Relaxed structures: In0.125Ga0.875As0.8125P0.1875/In0.3125Ga0.6875As0.9375P0.0625 on GaAs(001)

Each layer is strained to the substrate's lattice, and an alloy is one quasirandom cell.

Bulk In0.3125Ga0.6875As0.9375P0.0625, strained in its (001) plane (15 As, 11 Ga, 5 In and 1 P atoms), relaxed in r2SCAN+rVV10:
32
Lattice="7.9917 0 0 0 7.9917 0 0 0 11.7916" pbc="T T T"
In 4.009 0.045 0.739
In 4.008 3.96 0.735
Ga 7.985 3.957 0.747
In 7.978 0.027 0.75
As 1.913 3.895 2.237
As 2.005 0.096 2.335
As 6.075 4.004 2.316
As 5.986 7.976 2.414
Ga 1.985 2.019 3.759
Ga 6.005 2.014 3.765
In 2.029 5.967 3.793
Ga 5.967 5.972 3.819
As 0.014 2.004 5.184
As 3.98 2.017 5.167
P 4.084 5.982 5.273
As 7.909 5.991 5.289
Ga 0.003 0.033 6.629
Ga 0.004 3.967 6.634
Ga 3.996 4.013 6.598
Ga 3.996 7.981 6.595
As 5.999 0.093 8.003
As 5.989 3.907 7.985
As 2.004 4.005 8.046
As 1.989 7.983 8.065
Ga 1.986 2.012 9.483
Ga 6.004 2.014 9.477
Ga 1.973 5.979 9.507
In 6.018 5.983 9.51
As 4.009 2.001 10.844
As 7.974 2.081 10.938
As 3.899 6 10.964
As 0.092 5.898 11.064

A superlattice of the two layers (41 As, 35 Ga, 13 In and 7 P atoms), relaxed in r2SCAN:
96
Lattice="7.9917 0 0 0 7.9917 0 0 0 34.7131" pbc="T T T"
Ga 4.003 4.051 0.701
Ga 3.957 7.942 0.694
Ga 7.99 4.019 0.764
In 0.053 7.981 0.784
As 5.976 4.094 2.128
As 2.023 4.016 2.151
As 5.878 7.895 2.161
P 2.127 7.973 2.212
Ga 2.049 1.965 3.527
In 5.973 2.002 3.617
Ga 2.067 6.026 3.584
Ga 5.929 5.997 3.645
As 0.128 1.981 5.033
As 0.02 6.014 4.968
P 3.978 6.001 5.005
As 3.886 1.993 5.093
Ga 0.033 4.012 6.387
Ga 3.969 4.061 6.362
Ga 3.935 7.932 6.415
Ga 0.064 7.979 6.434
As 2.021 4.019 7.792
As 5.974 4.003 7.756
P 2.005 7.976 7.798
As 5.988 7.988 7.774
Ga 2.02 1.963 9.136
Ga 2.011 6.039 9.14
Ga 5.961 2.001 9.181
Ga 5.966 5.994 9.185
As 0.011 2.068 10.521
As 0.021 5.935 10.495
As 3.972 1.969 10.624
As 3.956 6.027 10.599
Ga 0.037 4.025 11.965
Ga 3.956 4.012 11.973
In 0.06 7.976 12.054
Ga 3.93 7.978 12.091
As 5.994 4.1 13.305
As 1.997 4 13.439
As 5.914 7.884 13.475
P 2.071 7.987 13.574
Ga 1.997 1.991 14.871
In 6.013 2.048 14.854
Ga 5.95 5.938 14.904
Ga 2.041 5.998 14.891
P 3.997 5.963 16.227
As 3.919 2.014 16.31
As 7.99 5.897 16.293
As 0.085 2.078 16.389
In 4.018 7.929 17.808
Ga 0.005 4.011 17.865
In 4 4.047 17.855
In 7.973 7.956 17.872
As 2.022 0.043 19.418
As 1.914 3.954 19.353
As 6.077 4.018 19.413
As 5.972 7.957 19.509
Ga 1.996 2.011 20.797
Ga 5.997 2.011 20.832
In 2.029 5.976 20.94
Ga 5.97 5.968 20.924
As 0.022 1.999 22.23
As 3.975 2.015 22.231
P 4.096 5.98 22.375
As 7.899 5.99 22.393
Ga 0.002 0.044 23.693
Ga 0.005 3.95 23.7
Ga 3.997 4.003 23.671
Ga 3.998 7.986 23.667
As 5.991 3.899 25.049
As 6.003 0.098 25.06
As 2.002 3.998 25.109
As 1.986 7.985 25.12
Ga 1.981 2.006 26.536
Ga 6.006 2.007 26.53
Ga 1.968 5.98 26.555
In 6.02 5.986 26.559
As 4.008 1.985 27.875
As 7.97 2.076 27.981
As 3.896 6.016 28.004
As 0.092 5.901 28.114
In 4.013 3.954 29.523
In 7.978 0.033 29.588
In 4.003 0.055 29.581
Ga 7.98 3.95 29.568
As 1.929 3.868 31.018
As 6.056 3.997 31.115
As 1.999 0.13 31.175
As 5.985 7.982 31.245
In 2.044 5.946 32.532
Ga 5.992 2.027 32.584
Ga 1.993 2.053 32.612
Ga 5.945 5.957 32.614
As 3.996 2.02 34.026
As 7.986 2.093 33.998
As 7.928 5.906 33.995
P 4.054 5.98 34.047
